Relaxed crystal structures

Li8Ta2S9 (P-1), relaxed in r2SCAN:
{"group": "P-1", "cell": {"a": 6.993, "b": 7.047, "c": 8.891, "alpha": 74.09, "beta": 81.51, "gamma": 79.04}, "sites": [["Ta", "2i", 0.241, 0.327, 0.3122], ["Li", "2i", 0.2307, 0.8501, 0.79], ["Li", "2i", 0.6682, 0.1191, 0.8939], ["Li", "2i", 0.1219, 0.2959, 0.0042], ["Li", "2i", -0.0132, 0.7375, 0.2826], ["S", "1a", 0, 0, 0], ["S", "2i", 0.4379, 0.1975, 0.1185], ["S", "2i", 0.9336, 0.4248, 0.2249], ["S", "2i", 0.3266, 0.606, 0.338], ["S", "2i", 0.228, 0.0984, 0.5424]]}

Na8Ta2S9 (P-1), relaxed in r2SCAN:
{"group": "P-1", "cell": {"a": 8.074, "b": 7.649, "c": 9.646, "alpha": 68.48, "beta": 77.93, "gamma": 67.63}, "sites": [["Ta", "2i", 0.3187, 0.3035, 0.2691], ["Na", "2i", 0.3439, 0.802, 0.4977], ["Na", "2i", 0.6513, 0.2189, 0.9756], ["Na", "2i", 0.0001, 0.2586, 1.1145], ["Na", "2i", 0.9461, 0.7663, 0.2953], ["S", "1a", 0, 0, 0], ["S", "2i", 0.28, 0.4203, 0.0205], ["S", "2i", 1.0733, 0.2185, 0.3966], ["S", "2i", 0.3442, 0.5434, 0.3413], ["S", "2i", 0.4265, -0.0346, 0.6998]]}

Na8Ta2S9 (P-1), no spin, relaxed in r2SCAN:
{"group": "P-1", "cell": {"a": 6.925, "b": 7.499, "c": 10.306, "alpha": 72.22, "beta": 78.86, "gamma": 100.03}, "sites": [["Ta", "2i", 0.252, 0.3625, 0.313], ["Na", "2i", 0.228, 0.9682, 0.7708], ["Na", "2i", 0.8025, 0.1514, 0.8143], ["Na", "2i", 0.2398, 0.3512, 0.9601], ["Na", "2i", 0.7375, 0.4202, 0.432], ["S", "1a", 0, 0, 0], ["S", "2i", 0.4382, 0.198, 0.2091], ["S", "2i", 1.0157, 0.4365, 0.1935], ["S", "2i", 0.4734, 0.6432, 0.2891], ["S", "2i", 0.094, 0.2163, 0.546]]}

LiTaS2 (P63/mmc), relaxed in BEEF-vdW:
{"group": "P6_3/mmc", "cell": {"a": 3.358, "c": 12.932}, "sites": [["Li", "2a", 0, 0, 0], ["Ta", "2b", 0, 0, 0.25], ["S", "4f", "1/3", "2/3", 0.1273]]}

Li3TaS4 (P21/m), no spin, relaxed in r2SCAN:
{"group": "P2_1/m", "cell": {"a": 6.907, "b": 3.611, "c": 12.495, "beta": 100.17}, "sites": [["Ta", "2e", 0.1623, 0.25, 0.1253], ["Li", "2e", 0.7037, 0.75, 0.2754], ["Li", "2e", 0.0882, 0.75, 0.439], ["Li", "2e", 0.5145, 0.25, 0.4189], ["S", "2e", 0.476, 0.25, 0.2104], ["S", "2e", 0.034, 0.75, 0.2295], ["S", "2e", 0.2021, 0.75, -0.0046], ["S", "2e", 0.2612, 0.25, 0.5324]]}

Li4Ta2S7 (C2/m), relaxed in r2SCAN:
{"group": "C2/m", "cell": {"a": 24.747, "b": 3.426, "c": 6.253, "beta": 108.89}, "sites": [["Ta", "4i", 0.174, 0, 0.8967], ["Li", "4i", 0.5546, 0, 0.8393], ["Li", "4i", 0.5652, 0, 0.2732], ["S", "2a", 0, 0, 0], ["S", "4i", 0.0902, 0, 0.6057], ["S", "4i", 0.6504, 0, 0.1307], ["S", "4i", 0.7237, 0, 0.7541]]}

Li4Ta4S11 (C2/m), relaxed in r2SCAN:
{"group": "C2/m", "cell": {"a": 36.277, "b": 3.401, "c": 6.208, "beta": 103.41}, "sites": [["Ta", "4i", 0.117, 0, 0.8439], ["Ta", "4i", 0.7097, 0, 0.9644], ["Li", "4i", 0.5372, 0, 0.8187], ["Li", "4i", 0.5428, 0, 0.253], ["S", "2a", 0, 0, 0], ["S", "4i", 0.062, 0, 0.5752], ["S", "4i", 0.5995, 0, 0.081], ["S", "4i", 0.6494, 0, 0.6621], ["S", "4i", 0.1821, 0, 0.1583], ["S", "4i", 0.2331, 0, 0.7353]]}

Li5Ta2S7 (Cm), no spin, relaxed in r2SCAN:
{"group": "Cm", "cell": {"a": 24.869, "b": 3.424, "c": 6.264, "beta": 108.32}, "sites": [["Ta", "2a", 0.176, 0, 0.905], ["Ta", "2a", 0.8277, 0, 0.0991], ["Li", "2a", 0.5537, 0, 0.8418], ["Li", "2a", 0.4447, 0, 0.1538], ["Li", "2a", 0.56, 0, 0.2613], ["Li", "2a", 0.4361, 0, 0.7272], ["Li", "2a", 0.2024, 0, 0.4408], ["S", "2a", 0.0007, 0, -0.0031], ["S", "2a", 0.0949, 0, 0.6075], ["S", "2a", 0.9094, 0, 0.3917], ["S", "2a", 0.6487, 0, 0.1375], ["S", "2a", 0.3516, 0, 0.8677], ["S", "2a", 0.7266, 0, 0.7528], ["S", "2a", 0.2754, 0, 0.2424]]}

AgTaS3 (Cmcm), relaxed in BEEF-vdW:
{"group": "Cmcm", "cell": {"a": 3.402, "b": 14.5, "c": 7.809}, "sites": [["Ag", "4a", 0, 0, 0], ["Ta", "4c", 0, 0.7371, 0.25], ["S", "4c", 0, 0.1056, 0.25], ["S", "8f", 0, 0.3246, 0.0711]]}

LiTa2S4 (P-6m2), relaxed in r2SCAN:
{"group": "P-6m2", "cell": {"a": 3.347, "c": 25.515}, "sites": [["Ta", "1a", 0, 0, 0], ["Ta", "1b", 0, 0, 0.5], ["Ta", "2g", 0, 0, 0.2539], ["Li", "2g", 0, 0, 0.1273], ["S", "2h", "1/3", "2/3", 0.0615], ["S", "2i", "2/3", "1/3", 0.1916], ["S", "2i", "2/3", "1/3", 0.3133], ["S", "2h", "1/3", "2/3", 0.4392]]}
